Relaxed structures from a DFT study of gaseous CuH(acac); name: (acetylacetonato)hydridocopper

They can include metastable forms and fragments. An ion may have rearranged or come apart. Learned potentials proposed many of the starting structures.

The cation of CuH(acac) (5 C, 1 Cu, 8 H and 2 O atoms, charge +1, singlet), relaxed in ωB97X-D3(BJ):
16
pbc="F F F"
Cu -0.01 2.333 -1.715
H 2.112 0.518 -1.851
C 2.005 -1.337 -0.396
C 0.975 -0.257 -0.485
O 1.271 0.716 -1.413
C -0.149 -0.221 0.268
C -1.246 0.752 0.307
C -2.352 0.469 1.278
O -1.316 1.775 -0.397
H 2.982 -0.909 -0.115
H 1.728 -2.088 0.353
H 2.112 -1.842 -1.371
H -0.254 -1.057 0.961
H -1.941 0.404 2.299
H -3.115 1.255 1.229
H -2.803 -0.51 1.049

The anion of CuH(acac) (5 C, 1 Cu, 8 H and 2 O atoms, charge -1, singlet), relaxed in ωB97X-D3(BJ):
16
pbc="F F F"
Cu 1.225 1.5 -2.16
H 2.188 1.978 -3.257
C 1.463 -2.083 0.748
C 0.966 -0.828 0.025
O 1.696 -0.38 -0.877
C -0.285 -0.284 0.447
C -0.888 0.863 -0.108
C -2.232 1.308 0.464
O -0.443 1.581 -1.042
H 2.448 -1.869 1.192
H 0.777 -2.431 1.536
H 1.604 -2.886 0.007
H -0.813 -0.791 1.257
H -2.591 0.659 1.276
H -2.136 2.34 0.838
H -2.978 1.322 -0.347
